Relaxed point defects in DyIn3O6 (Ia-3)

Each is one defect in a periodic cell, named by the atoms that it adds and removes. Nearby atoms may have rearranged, and its site needn't be the most stable one. Unless it was free, the lattice is the bulk crystal's, which may come from another functional.

O in place of one In atom (Dy8In23O49, charge -5), loosely relaxed in r2SCAN:
80
Lattice="0 0 -10.2839 0 10.2839 0 10.2839 0 0" pbc="T T T"
In 7.676 0.352 -10.274
In 7.78 5.471 -10.253
In 2.667 4.865 -10.237
O 3.427 1.563 -10.063
In 2.639 9.889 -10.142
In 5.249 2.579 -9.956
In 0.112 7.639 -10.006
O 3.86 8.36 -9.303
O 8.673 9.088 -9.251
O 6.794 3.976 -9.152
O 9.223 1.569 -9.053
O 1.155 3.554 -9.089
O 1.645 6.333 -9.125
O 6.265 6.68 -9.128
O 6.405 1.193 -8.828
O 1.013 9.063 -8.793
O 4.007 3.983 -8.689
O 9.141 6.235 -8.728
Dy 2.688 2.179 -7.893
Dy 7.675 7.784 -7.78
In 9.953 -0.001 -7.717
Dy 7.676 2.498 -7.654
In 0.458 5.141 -7.717
In 5.486 5.139 -7.716
O 2.922 10.279 -7.697
Dy 2.69 8.102 -7.533
O 9.141 4.048 -6.705
O 4.01 6.295 -6.741
O 1.005 1.226 -6.644
O 6.404 9.086 -6.603
O 9.223 8.713 -6.383
O 6.267 3.601 -6.303
O 1.644 3.95 -6.307
O 6.796 6.304 -6.28
O 1.156 6.727 -6.344
O 8.668 1.194 -6.183
O 3.86 1.93 -6.127
In 5.252 7.698 -5.473
In 0.111 2.645 -5.426
O 3.431 8.71 -5.356
In 2.641 0.388 -5.3
In 7.781 4.809 -5.179
In 2.667 5.415 -5.194
In 7.677 9.929 -5.159
In 0.018 7.715 -4.856
In 5.109 2.639 -4.719
O 6.714 1.214 -4.054
O 1.339 9.23 -4.102
O 8.778 6.342 -4.045
O 4.214 6.549 -3.992
O 9.256 3.63 -3.929
O 3.528 3.907 -3.877
O 6.269 8.674 -3.855
O 1.188 1.66 -3.835
O 6.402 4.079 -3.591
O 1.286 6.278 -3.619
O 9.007 9.204 -3.58
O 3.982 1.079 -3.513
Dy 2.736 7.911 -2.928
In 0.302 -0.001 -2.577
Dy 7.76 2.575 -2.606
In 4.814 5.139 -2.571
In 10.107 5.141 -2.574
In 5.525 10.282 -2.576
Dy 7.762 7.706 -2.541
Dy 2.735 2.371 -2.227
O 9.007 1.076 -1.57
O 6.403 6.202 -1.557
O 3.983 9.201 -1.638
O 1.286 4.004 -1.53
O 6.266 1.605 -1.292
O 3.529 6.374 -1.269
O 1.189 8.622 -1.316
O 4.211 3.727 -1.154
O 9.258 6.652 -1.218
O 1.34 1.051 -1.051
O 8.779 3.939 -1.104
O 6.714 9.067 -1.093
In 5.107 7.643 -0.427
In 0.019 2.566 -0.296

O in place of one In atom (Dy8In23O49, charge +2, atomic moments summing to 0.8 μB), loosely relaxed in r2SCAN:
80
Lattice="0 0 -10.2839 0 10.2839 0 10.2839 0 0" pbc="T T T"
In 2.535 4.828 -10.275
In 5.131 2.691 -10.027
In 0.011 7.694 -9.976
O 3.544 1.305 -9.463
O 6.687 3.877 -9.189
O 1.542 6.351 -9.171
O 3.918 8.601 -9.206
O 8.709 9.049 -9.21
O 9.07 1.53 -9.117
O 1.064 3.566 -9.066
O 6.229 6.659 -9.091
O 3.919 4.043 -8.741
O 9.071 6.199 -8.74
O 1.152 9.199 -8.733
O 6.305 0.841 -8.461
Dy 7.766 7.627 -7.766
O 5.53 -0.001 -7.709
Dy 2.577 2.52 -7.701
Dy 7.766 2.653 -7.665
In 0.348 5.139 -7.717
In 5.425 5.141 -7.716
Dy 2.576 7.76 -7.731
In 9.917 10.283 -7.717
O 6.297 9.429 -6.958
O 1.152 1.084 -6.7
O 9.071 4.079 -6.693
O 3.921 6.241 -6.691
O 1.063 6.713 -6.369
O 6.229 3.623 -6.341
O 1.542 3.931 -6.261
O 9.071 8.751 -6.316
O 8.709 1.232 -6.222
O 3.916 1.686 -6.226
O 6.688 6.402 -6.243
O 3.532 8.972 -5.956
In 0.011 2.588 -5.455
In 5.133 7.589 -5.404
In 2.534 5.454 -5.159
In 2.587 0.441 -5.117
In 7.693 4.817 -5.129
In 7.838 10.032 -5.02
In 5.122 2.601 -4.796
In 10.271 7.692 -4.843
O 8.717 6.329 -4.077
O 6.318 8.749 -4.11
O 1.604 9.076 -4.145
O 6.708 1.207 -3.98
O 3.549 3.962 -4.036
O 1.087 1.557 -3.911
O 9.183 3.575 -3.932
O 4.044 6.667 -3.914
O 6.33 4.05 -3.581
O 1.18 6.23 -3.612
O 3.961 1.129 -3.51
O 9.156 9.164 -3.541
Dy 2.563 2.599 -2.557
In 4.79 5.14 -2.575
In 9.956 5.141 -2.576
Dy 2.564 7.683 -2.593
Dy 7.711 7.673 -2.605
In 0.385 10.283 -2.573
In 5.478 10.282 -2.575
Dy 7.709 2.608 -2.542
O 9.152 1.117 -1.61
O 6.33 6.229 -1.57
O 3.96 9.155 -1.639
O 1.18 4.052 -1.537
O 4.043 3.613 -1.234
O 9.184 6.706 -1.216
O 1.087 8.723 -1.238
O 6.708 9.074 -1.168
O 8.718 3.953 -1.072
O 3.55 6.322 -1.112
O 1.6 1.203 -1.01
O 6.317 1.53 -1.037
In 5.124 7.682 -0.351
In 10.271 2.587 -0.308
In 7.838 0.248 -0.129
In 7.691 5.464 -0.021
In 2.588 9.846 -0.031

O in place of one In atom (Dy8In23O49, charge -2, atomic moments summing to 0.9 μB), loosely relaxed in r2SCAN:
80
Lattice="0 0 -10.2839 0 10.2839 0 10.2839 0 0" pbc="T T T"
In 7.693 0.358 -10.268
In 2.603 4.855 -10.233
In 7.758 5.473 -10.244
In 5.141 2.498 -9.939
In 0.065 7.701 -9.925
O 3.434 1.29 -9.453
O 6.723 3.98 -9.171
O 3.903 8.384 -9.239
O 8.777 9.108 -9.219
O 9.244 1.592 -9.055
O 1.114 3.617 -9.089
O 1.618 6.389 -9.103
O 6.226 6.728 -9.143
O 6.413 1.171 -8.838
O 3.966 4.026 -8.702
O 9.1 6.275 -8.709
O 1.254 9.233 -8.726
O 4.665 9.129 -8.324
Dy 2.639 2.443 -7.756
Dy 7.626 7.821 -7.755
In 9.956 0.02 -7.721
Dy 7.643 2.51 -7.697
In 0.352 5.147 -7.718
In 5.479 5.151 -7.727
Dy 2.551 7.873 -7.478
O 1.181 1.069 -6.699
O 9.092 4.044 -6.721
O 3.949 6.264 -6.736
O 6.403 9.101 -6.523
O 9.233 8.726 -6.387
O 6.219 3.586 -6.335
O 1.579 3.953 -6.287
O 6.726 6.32 -6.286
O 1.077 6.7 -6.322
O 8.724 1.207 -6.211
O 3.853 1.699 -6.156
O 3.343 8.807 -5.674
In 0.024 2.599 -5.511
In 5.172 7.745 -5.444
In 7.726 4.811 -5.187
In 2.601 5.452 -5.175
In 2.582 0.379 -5.092
In 7.681 9.964 -5.137
In 5.113 2.57 -4.799
In 10.26 7.742 -4.822
O 6.686 1.211 -4.051
O 8.73 6.354 -4.06
O 9.203 3.615 -3.954
O 3.544 3.939 -4.015
O 1.39 9.181 -3.968
O 1.079 1.639 -3.937
O 4.114 6.616 -3.942
O 6.189 8.696 -3.811
O 6.336 4.05 -3.613
O 1.225 6.272 -3.599
O 9.006 9.217 -3.589
O 3.921 1.091 -3.455
Dy 2.632 7.794 -2.727
In 0.252 0.044 -2.58
Dy 7.705 2.595 -2.593
In 4.799 5.101 -2.575
In 9.984 5.164 -2.584
Dy 7.741 7.712 -2.561
In 5.483 0.016 -2.542
Dy 2.566 2.591 -2.528
O 9.022 1.106 -1.551
O 6.393 6.168 -1.6
O 1.21 4.101 -1.536
O 3.952 9.181 -1.519
O 6.222 1.588 -1.267
O 1.428 1.217 -1.156
O 4.065 3.615 -1.171
O 3.559 6.361 -1.158
O 9.228 6.703 -1.187
O 1.118 8.705 -1.215
O 8.732 3.957 -1.105
O 6.719 9.065 -1.067
In 5.205 7.62 -0.5
In 10.273 2.618 -0.306
In 2.481 10.001 -0.084

O in place of one In atom (Dy8In23O49, charge -4, atomic moments summing to 0.8 μB), loosely relaxed in r2SCAN:
80
Lattice="0 0 -10.2839 0 10.2839 0 10.2839 0 0" pbc="T T T"
In 7.681 0.353 -10.276
In 7.78 5.476 -10.255
In 2.653 4.88 -10.246
In 2.632 9.886 -10.234
O 3.403 1.556 -9.971
In 5.239 2.572 -9.96
In 0.106 7.669 -9.976
O 3.887 8.444 -9.271
O 6.789 3.974 -9.156
O 8.709 9.088 -9.247
O 9.228 1.576 -9.055
O 1.143 3.584 -9.094
O 1.652 6.362 -9.104
O 6.262 6.686 -9.12
O 6.403 1.183 -8.831
O 1.079 9.127 -8.759
O 4 4.01 -8.691
O 9.141 6.249 -8.724
Dy 2.683 2.298 -7.876
Dy 7.666 7.788 -7.771
Dy 7.667 2.494 -7.663
In 0.427 5.14 -7.717
In 5.502 5.139 -7.716
O 2.911 10.281 -7.698
In 9.926 10.281 -7.719
Dy 2.681 7.982 -7.552
O 1.078 1.152 -6.678
O 9.142 4.032 -6.709
O 4 6.269 -6.74
O 6.401 9.097 -6.6
O 9.227 8.705 -6.38
O 6.265 3.596 -6.31
O 1.651 3.92 -6.327
O 6.79 6.306 -6.277
O 1.143 6.696 -6.339
O 8.71 1.193 -6.187
O 3.888 1.848 -6.156
In 0.105 2.612 -5.458
In 5.241 7.705 -5.471
O 3.405 8.716 -5.446
In 2.638 0.392 -5.203
In 7.782 4.805 -5.178
In 2.654 5.4 -5.185
In 7.681 9.928 -5.158
In 0.015 7.71 -4.846
In 5.115 2.626 -4.741
O 6.719 1.214 -4.064
O 1.354 9.21 -4.065
O 8.776 6.338 -4.042
O 4.198 6.551 -3.992
O 1.192 1.647 -3.874
O 9.263 3.614 -3.942
O 3.533 3.898 -3.902
O 6.261 8.675 -3.854
O 6.396 4.077 -3.597
O 1.281 6.266 -3.617
O 9.01 9.2 -3.582
O 3.985 1.082 -3.504
Dy 2.726 7.875 -2.897
Dy 7.756 2.582 -2.61
In 4.823 5.14 -2.571
In 10.086 5.141 -2.575
In 0.288 10.283 -2.576
In 5.538 10.282 -2.575
Dy 7.756 7.7 -2.537
Dy 2.723 2.409 -2.259
O 9.011 1.082 -1.567
O 6.396 6.205 -1.55
O 3.985 9.198 -1.644
O 1.28 4.017 -1.533
O 6.26 1.605 -1.294
O 1.193 8.634 -1.279
O 4.194 3.724 -1.155
O 3.534 6.385 -1.243
O 9.264 6.668 -1.207
O 1.356 1.072 -1.088
O 8.776 3.944 -1.107
O 6.718 9.068 -1.084
In 5.113 7.658 -0.403
In 0.016 2.571 -0.304

Dy in place of one O atom (Dy9In24O47, charge +1), loosely relaxed in r2SCAN:
80
Lattice="0 0 -10.2839 0 10.2839 0 10.2839 0 0" pbc="T T T"
In 5.183 2.625 -10.144
In 0.006 7.745 -9.983
O 0.885 3.763 -9.203
O 6.601 3.979 -9.221
O 3.911 8.479 -9.202
O 9.347 1.532 -9.106
O 1.578 6.428 -9.145
O 6.272 6.791 -9.083
O 8.718 9.057 -9.134
O 3.727 1.082 -8.934
O 9.097 6.174 -8.769
O 1.199 9.264 -8.735
O 6.428 1.176 -8.533
O 3.9 3.753 -8.454
Dy 2.022 2.385 -8.098
In 5.088 9.729 -8.076
Dy 8.034 2.768 -7.861
In 5.44 5.289 -7.776
In 0.365 5.225 -7.678
In 9.918 10.24 -7.66
Dy 7.854 7.588 -7.626
Dy 2.472 7.821 -7.595
Dy 4.96 2.244 -7.318
O 3.9 6.283 -6.74
O 6.478 9.103 -6.686
O 1.198 1.042 -6.623
O 9.146 4.153 -6.62
O 6.347 3.559 -6.488
O 1.62 3.833 -6.387
O 8.715 1.279 -6.275
O 1.085 6.68 -6.295
O 9.238 8.726 -6.301
O 3.746 9.249 -6.342
O 6.662 6.294 -6.224
In 5.161 7.721 -5.461
In 0.031 2.586 -5.421
In 2.56 5.416 -5.182
In 2.68 0.416 -5.104
In 7.671 4.786 -5.114
In 7.742 10.002 -5.132
In 0.014 7.723 -4.765
In 4.963 2.481 -4.515
O 8.692 6.343 -4.07
O 1.622 9.125 -4.132
O 6.695 1.136 -3.953
O 4.033 6.72 -3.995
O 1.083 1.575 -3.873
O 9.178 3.584 -3.931
O 3.44 4.014 -3.878
O 6.247 8.714 -3.944
O 6.26 3.993 -3.595
O 1.191 6.257 -3.6
O 9.101 9.196 -3.585
O 3.874 1.043 -3.254
Dy 7.721 2.552 -2.611
In 4.765 5.185 -2.605
In 9.919 5.189 -2.608
Dy 2.576 7.747 -2.643
Dy 7.724 7.723 -2.595
In 0.344 10.274 -2.599
Dy 2.485 2.582 -2.468
In 5.51 10.209 -2.514
O 9.113 1.088 -1.588
O 1.122 4.103 -1.579
O 6.334 6.214 -1.6
O 3.964 9.142 -1.528
O 3.54 6.344 -1.162
O 9.196 6.724 -1.213
O 1.095 8.774 -1.241
O 6.318 1.501 -1.143
O 3.963 3.668 -1.118
O 8.634 3.951 -1.111
O 6.733 9.06 -1.057
O 1.622 1.318 -0.834
In 10.199 2.622 -0.456
In 5.146 7.63 -0.421
In 2.458 4.925 -0.05
In 7.807 0.292 0
In 7.705 5.512 -0.034
In 2.58 9.915 -0.017

Dy in place of one O atom (Dy9In24O47, charge +3), loosely relaxed in r2SCAN:
80
Lattice="0 0 -10.2839 0 10.2839 0 10.2839 0 0" pbc="T T T"
In 7.799 0.281 -10.283
In 5.19 2.629 -10.243
In 0.002 7.726 -9.974
O 0.879 3.734 -9.192
O 1.578 6.41 -9.151
O 3.966 8.553 -9.168
O 9.334 1.521 -9.105
O 6.553 3.935 -9.138
O 6.281 6.776 -9.104
O 8.72 9.052 -9.138
O 3.714 1.138 -8.944
O 9.09 6.168 -8.76
O 1.197 9.259 -8.734
O 3.839 3.889 -8.552
O 6.398 1.148 -8.549
Dy 2.018 2.419 -8.033
In 5.002 9.823 -7.952
Dy 8.065 2.74 -7.837
In 5.434 5.365 -7.776
In 0.359 5.225 -7.678
In 9.917 10.226 -7.661
Dy 7.845 7.603 -7.631
Dy 2.469 7.801 -7.619
Dy 4.982 2.414 -7.454
O 3.908 6.309 -6.727
O 6.442 9.089 -6.705
O 1.189 1.03 -6.62
O 9.149 4.139 -6.617
O 6.336 3.548 -6.373
O 1.611 3.849 -6.361
O 8.722 1.261 -6.276
O 1.082 6.683 -6.296
O 9.227 8.726 -6.294
O 3.697 9.226 -6.3
O 6.668 6.294 -6.223
In 0.023 2.581 -5.405
In 5.16 7.717 -5.44
In 2.559 5.432 -5.169
In 2.617 0.364 -5.092
In 7.695 4.807 -5.093
In 7.737 9.981 -5.136
In 0.006 7.713 -4.755
In 5.06 2.517 -4.595
O 1.598 9.091 -4.089
O 6.696 1.142 -3.988
O 3.514 3.989 -3.959
O 8.701 6.348 -4.047
O 4.032 6.713 -3.979
O 1.068 1.551 -3.882
O 9.2 3.595 -3.917
O 6.253 8.712 -3.943
O 6.301 4 -3.562
O 1.195 6.233 -3.589
O 9.097 9.198 -3.574
O 3.895 1.049 -3.423
Dy 7.755 2.533 -2.62
In 4.784 5.188 -2.61
In 9.929 5.181 -2.582
Dy 2.569 7.715 -2.606
Dy 7.728 7.729 -2.572
In 5.489 10.213 -2.553
In 0.35 10.257 -2.572
Dy 2.497 2.592 -2.545
O 9.119 1.071 -1.562
O 1.143 4.079 -1.575
O 6.333 6.216 -1.579
O 3.951 9.168 -1.535
O 6.323 1.486 -1.175
O 3.962 3.658 -1.178
O 9.194 6.705 -1.198
O 1.094 8.745 -1.214
O 8.631 3.923 -1.075
O 3.561 6.336 -1.118
O 6.715 9.068 -1.049
O 1.629 1.272 -0.927
In 10.228 2.597 -0.458
In 5.145 7.66 -0.412
In 2.48 4.894 -0.031
In 7.701 5.495 -0.029
In 2.574 9.911 -0.016

Dy in place of one O atom (Dy9In24O47, charge +5), loosely relaxed in r2SCAN:
80
Lattice="0 0 -10.2839 0 10.2839 0 10.2839 0 0" pbc="T T T"
In 7.723 5.514 -10.252
In 2.595 10.065 -10.234
In 5.1 2.645 -10.006
In 0.005 7.762 -9.926
O 1.582 6.431 -9.159
O 3.602 1.316 -9.063
O 6.635 3.998 -9.059
O 6.344 6.861 -9.08
O 9.181 1.653 -9.044
O 1.126 3.64 -9.023
O 4.236 8.783 -9.046
In 6.465 8.991 -9
O 8.63 9.083 -9.032
O 6.446 0.872 -8.791
O 3.918 4.218 -8.847
O 9.13 6.228 -8.728
O 1.192 9.296 -8.702
In 5.365 5.332 -7.854
In 9.995 0.105 -7.661
Dy 7.627 2.524 -7.701
Dy 2.629 2.83 -7.68
In 0.346 5.17 -7.693
Dy 2.531 7.815 -7.678
Dy 4.746 0.327 -7.407
Dy 8.104 7.387 -7.238
O 6.413 9.016 -6.817
O 1.366 1.211 -6.69
O 5.078 2.409 -6.719
O 8.926 4.086 -6.696
O 3.907 6.339 -6.702
O 1.019 6.797 -6.339
O 8.753 1.271 -6.205
O 1.482 4.039 -6.191
O 6.601 6.091 -6.236
O 9.279 8.869 -6.209
O 3.563 9.25 -6.139
In 10.274 2.645 -5.439
In 5.119 7.723 -5.446
In 2.522 5.564 -5.116
In 2.351 0.307 -5.03
In 7.85 4.884 -5.03
In 7.785 10.026 -5.045
In 5.099 2.616 -4.67
In 0.02 7.777 -4.696
O 3.542 3.984 -4.088
O 8.68 6.504 -4.067
O 6.688 1.257 -4.021
O 6.237 8.797 -3.965
O 1.006 1.586 -3.904
O 9.24 3.698 -3.886
O 4.02 6.757 -3.933
O 1.482 9.106 -3.949
O 6.336 4.098 -3.763
O 3.887 1.115 -3.739
O 1.169 6.275 -3.552
O 9.048 9.27 -3.447
In 5.436 0.059 -2.584
Dy 2.503 2.637 -2.577
Dy 7.717 2.685 -2.575
In 4.776 5.155 -2.644
Dy 2.511 7.764 -2.55
In 0.331 0.043 -2.475
In 9.956 5.231 -2.488
Dy 7.684 7.78 -2.513
O 9.163 1.282 -1.596
O 6.286 6.221 -1.555
O 1.176 4.099 -1.523
O 3.945 9.242 -1.546
O 4.061 3.594 -1.285
O 6.25 1.616 -1.209
O 3.485 6.306 -1.183
O 9.162 6.77 -1.168
O 1.108 8.798 -1.123
O 1.592 1.275 -1.046
O 8.693 3.996 -1.037
O 6.707 9.122 -0.908
In 4.952 7.576 -0.508
In 0.043 2.676 -0.284
In 7.91 0.545 -0.143
In 2.505 4.878 -0.026

Dy in place of one O atom (Dy9In24O47, charge +2, atomic moments summing to 0.7 μB), loosely relaxed in r2SCAN:
80
Lattice="0 0 -10.2839 0 10.2839 0 10.2839 0 0" pbc="T T T"
In 5.185 2.632 -10.159
In 0.005 7.742 -9.98
O 0.888 3.762 -9.21
O 6.6 3.972 -9.19
O 3.927 8.493 -9.193
O 9.338 1.538 -9.104
O 1.585 6.427 -9.148
O 6.271 6.784 -9.086
O 8.713 9.058 -9.132
O 3.725 1.084 -8.943
O 9.104 6.175 -8.773
O 1.192 9.264 -8.738
O 6.41 1.158 -8.532
O 3.894 3.77 -8.476
Dy 2.011 2.392 -8.097
In 5.072 9.734 -8.056
Dy 8.038 2.757 -7.844
In 5.437 5.299 -7.771
In 0.368 5.225 -7.683
In 9.911 10.234 -7.658
Dy 7.855 7.582 -7.624
Dy 2.468 7.82 -7.598
Dy 4.946 2.269 -7.326
O 3.905 6.295 -6.742
O 6.469 9.093 -6.704
O 1.193 1.044 -6.631
O 9.146 4.15 -6.624
O 6.33 3.541 -6.446
O 1.619 3.839 -6.39
O 8.719 1.269 -6.272
O 1.081 6.68 -6.297
O 9.233 8.727 -6.296
O 3.738 9.256 -6.339
O 6.662 6.283 -6.223
In 5.164 7.721 -5.458
In 0.033 2.586 -5.419
In 2.561 5.424 -5.18
In 2.661 0.41 -5.1
In 7.683 4.793 -5.103
In 7.737 9.991 -5.133
In 0.011 7.721 -4.762
In 4.996 2.501 -4.526
O 8.694 6.349 -4.061
O 1.616 9.117 -4.126
O 6.691 1.141 -3.966
O 4.036 6.718 -3.996
O 1.082 1.572 -3.874
O 9.184 3.586 -3.93
O 3.466 4.008 -3.902
O 6.249 8.717 -3.945
O 6.275 4.001 -3.581
O 1.192 6.252 -3.596
O 9.099 9.198 -3.581
O 3.879 1.042 -3.304
Dy 7.733 2.547 -2.61
In 4.769 5.188 -2.603
In 9.92 5.189 -2.603
Dy 2.577 7.741 -2.638
Dy 7.724 7.728 -2.583
In 0.346 10.271 -2.596
Dy 2.491 2.586 -2.485
In 5.505 10.212 -2.52
O 9.119 1.085 -1.579
O 1.125 4.095 -1.585
O 6.332 6.216 -1.591
O 3.963 9.148 -1.529
O 3.544 6.342 -1.152
O 9.196 6.723 -1.208
O 1.094 8.768 -1.238
O 6.318 1.504 -1.142
O 3.963 3.668 -1.125
O 8.637 3.949 -1.105
O 6.724 9.065 -1.046
O 1.625 1.308 -0.849
In 10.206 2.618 -0.46
In 5.144 7.633 -0.42
In 2.452 4.922 -0.058
In 7.81 0.291 -0.002
In 7.706 5.51 -0.034
In 2.577 9.904 -0.022

Dy in place of one O atom (Dy9In24O47, charge +4, atomic moments summing to 0.7 μB), loosely relaxed in r2SCAN:
80
Lattice="0 0 -10.2839 0 10.2839 0 10.2839 0 0" pbc="T T T"
In 7.792 0.287 -10.28
In 5.184 2.64 -10.211
In 10.276 7.733 -9.972
O 0.884 3.765 -9.22
O 1.582 6.421 -9.155
O 3.946 8.544 -9.197
O 9.343 1.543 -9.081
O 6.538 3.94 -9.081
O 6.27 6.787 -9.103
O 8.7 9.06 -9.132
O 3.702 1.121 -8.935
O 9.094 6.175 -8.761
O 1.185 9.27 -8.739
O 6.37 1.166 -8.538
O 3.844 3.844 -8.535
Dy 1.98 2.394 -8.092
In 5.026 9.791 -8.01
Dy 8.035 2.716 -7.809
In 5.406 5.366 -7.796
In 0.36 5.223 -7.685
In 9.907 10.219 -7.656
Dy 7.84 7.59 -7.627
Dy 2.458 7.814 -7.626
Dy 4.925 2.363 -7.407
O 3.905 6.33 -6.734
O 6.436 9.087 -6.711
O 1.205 1.027 -6.618
O 9.143 4.131 -6.62
O 1.633 3.82 -6.38
O 8.733 1.248 -6.263
O 6.281 3.443 -6.26
O 1.086 6.674 -6.302
O 9.223 8.714 -6.293
O 3.703 9.285 -6.327
O 6.655 6.248 -6.236
In 0.033 2.58 -5.405
In 5.161 7.719 -5.447
In 2.564 5.428 -5.182
In 2.542 0.305 -5.089
In 7.722 4.811 -5.087
In 7.747 9.972 -5.135
In 10.28 7.689 -4.76
In 5.188 2.608 -4.485
O 1.572 9.054 -4.081
O 6.72 1.165 -3.986
O 3.572 3.97 -4.004
O 8.702 6.354 -4.043
O 4.034 6.711 -3.983
O 6.255 8.726 -3.956
O 1.07 1.528 -3.878
O 9.216 3.593 -3.914
O 3.929 1.084 -3.596
O 1.206 6.21 -3.6
O 9.091 9.2 -3.573
O 6.368 4.061 -3.49
Dy 7.797 2.535 -2.585
Dy 2.506 2.589 -2.561
In 4.791 5.211 -2.593
In 9.932 5.187 -2.578
Dy 2.558 7.701 -2.604
Dy 7.727 7.736 -2.566
In 0.337 10.245 -2.562
In 5.484 10.226 -2.578
O 1.154 4.067 -1.605
O 6.336 6.234 -1.562
O 3.936 9.203 -1.577
O 9.126 1.066 -1.537
O 6.302 1.506 -1.178
O 3.966 3.656 -1.183
O 9.196 6.709 -1.2
O 1.092 8.747 -1.212
O 8.635 3.93 -1.05
O 3.563 6.341 -1.12
O 6.702 9.09 -1.058
O 1.648 1.288 -0.931
In 10.234 2.602 -0.455
In 5.147 7.674 -0.426
In 2.464 4.905 -0.053
In 7.701 5.505 -0.016
In 2.566 9.912 -0.025

In in place of one O atom (Dy8In25O47, charge +1), loosely relaxed in r2SCAN:
80
Lattice="0 0 -10.2839 0 10.2839 0 10.2839 0 0" pbc="T T T"
In 2.57 4.772 -10.267
In 2.52 9.942 -10.269
In 5.21 2.616 -10.03
In 0.023 7.663 -9.903
O 3.605 1.245 -9.307
O 6.748 3.941 -9.264
O 8.777 9.092 -9.186
O 9.285 1.549 -9.129
O 1.168 3.527 -9.054
O 1.604 6.322 -9.128
O 6.296 6.744 -9.078
O 4.05 8.663 -9.076
O 6.479 1.117 -8.915
O 4.008 4.048 -8.729
O 9.111 6.214 -8.694
O 1.257 9.179 -8.669
In 4.944 10.258 -8.104
Dy 7.813 2.589 -7.785
In 5.526 5.201 -7.788
In 10.01 0.016 -7.746
Dy 2.645 2.602 -7.724
In 0.395 5.13 -7.711
Dy 7.771 7.728 -7.691
Dy 2.613 7.719 -7.625
O 1.32 1.096 -6.703
O 9.172 4.032 -6.732
O 3.984 6.206 -6.661
O 6.407 9.182 -6.587
O 6.422 3.717 -6.499
O 8.814 1.193 -6.271
O 1.09 6.706 -6.307
O 9.304 8.724 -6.333
O 1.608 3.944 -6.23
O 6.751 6.391 -6.227
O 3.536 9.029 -5.991
In 5.069 0.692 -5.564
In 0.038 2.61 -5.468
In 5.18 7.64 -5.408
In 4.753 3.369 -5.154
In 7.765 4.828 -5.203
In 2.233 0.138 -5.061
In 2.484 5.549 -5.092
In 7.903 9.911 -5.116
In 10.227 7.628 -4.757
O 6.651 1.082 -4.167
O 9.142 3.57 -3.982
O 8.689 6.308 -4.017
O 1.013 1.526 -3.906
O 4.02 6.727 -3.892
O 6.206 8.701 -3.881
O 1.39 8.989 -3.901
O 3.848 0.846 -3.732
O 6.211 4.134 -3.701
O 3.271 4.151 -3.741
O 1.13 6.24 -3.52
O 9.036 9.142 -3.509
Dy 7.573 2.591 -2.704
In 9.938 5.082 -2.555
Dy 2.606 2.45 -2.544
In 4.75 5.177 -2.492
Dy 2.538 7.671 -2.499
Dy 7.674 7.657 -2.543
In 0.248 10.243 -2.475
In 5.447 10.209 -2.515
O 9.005 1.143 -1.636
O 1.192 3.974 -1.543
O 6.319 6.197 -1.52
O 3.91 9.173 -1.501
O 6.165 1.55 -1.331
O 4.029 3.565 -1.189
O 8.667 3.907 -1.171
O 9.201 6.674 -1.176
O 1.492 1.155 -1.085
O 1.068 8.701 -1.126
O 3.556 6.341 -1.013
O 6.699 9.053 -1.046
In 10.269 2.592 -0.374
In 5.146 7.675 -0.322
In 7.802 0.307 -0.085
In 7.759 5.469 -0.011

In in place of one O atom (Dy8In25O47, charge +3), loosely relaxed in r2SCAN:
80
Lattice="0 0 -10.2839 0 10.2839 0 10.2839 0 0" pbc="T T T"
In 2.512 9.925 -10.273
In 5.178 2.635 -9.983
In 10.27 7.691 -9.941
O 3.632 1.161 -9.159
O 6.716 3.971 -9.223
O 1.579 6.345 -9.155
O 8.746 9.105 -9.187
O 9.244 1.58 -9.096
O 1.105 3.573 -9.082
O 6.265 6.755 -9.075
O 3.993 8.599 -9.123
O 6.434 1.131 -8.824
O 3.954 4.035 -8.73
O 9.09 6.25 -8.716
O 1.214 9.194 -8.685
In 4.975 10.121 -8.167
In 9.975 0.031 -7.751
Dy 2.52 2.595 -7.809
Dy 7.771 2.615 -7.764
In 5.478 5.206 -7.793
In 0.348 5.159 -7.723
Dy 2.538 7.718 -7.657
Dy 7.763 7.736 -7.704
O 1.283 1.104 -6.705
O 9.13 4.067 -6.718
O 3.948 6.237 -6.68
O 6.32 9.261 -6.72
O 6.289 3.712 -6.448
O 8.804 1.241 -6.262
O 1.081 6.68 -6.318
O 9.24 8.753 -6.305
O 1.618 3.907 -6.242
O 6.744 6.389 -6.239
O 3.622 9.193 -6.134
In 0.019 2.636 -5.461
In 5.147 0.35 -5.415
In 5.165 7.543 -5.434
In 7.777 4.851 -5.186
In 2.218 0.197 -5.072
In 2.519 5.476 -5.123
In 7.998 10.001 -5.058
In 5.099 2.968 -4.931
In 10.242 7.618 -4.772
O 6.722 1.158 -4.068
O 9.174 3.614 -3.958
O 3.512 3.952 -4.009
O 8.687 6.352 -4.029
O 6.119 8.865 -4.039
O 1.434 8.967 -3.972
O 0.984 1.515 -3.9
O 4.03 6.665 -3.903
O 3.855 0.886 -3.679
O 6.32 4.114 -3.633
O 1.181 6.188 -3.557
O 9.063 9.148 -3.481
Dy 2.555 2.505 -2.566
Dy 7.689 2.606 -2.6
Dy 7.641 7.693 -2.573
In 4.777 5.127 -2.518
In 9.941 5.131 -2.541
Dy 2.548 7.669 -2.531
In 0.283 10.24 -2.458
In 5.436 0.002 -2.404
O 9.056 1.13 -1.576
O 1.206 4.005 -1.566
O 6.317 6.209 -1.548
O 3.903 9.165 -1.509
O 6.215 1.589 -1.233
O 4.021 3.543 -1.216
O 9.148 6.728 -1.213
O 1.078 8.699 -1.155
O 1.548 1.183 -1.062
O 8.713 3.947 -1.11
O 3.565 6.304 -1.079
O 6.677 9.078 -1.065
In 10.273 2.593 -0.357
In 5.129 7.636 -0.353
In 7.783 0.334 -0.045
In 2.552 4.805 -0.005
In 7.735 5.49 -0.005
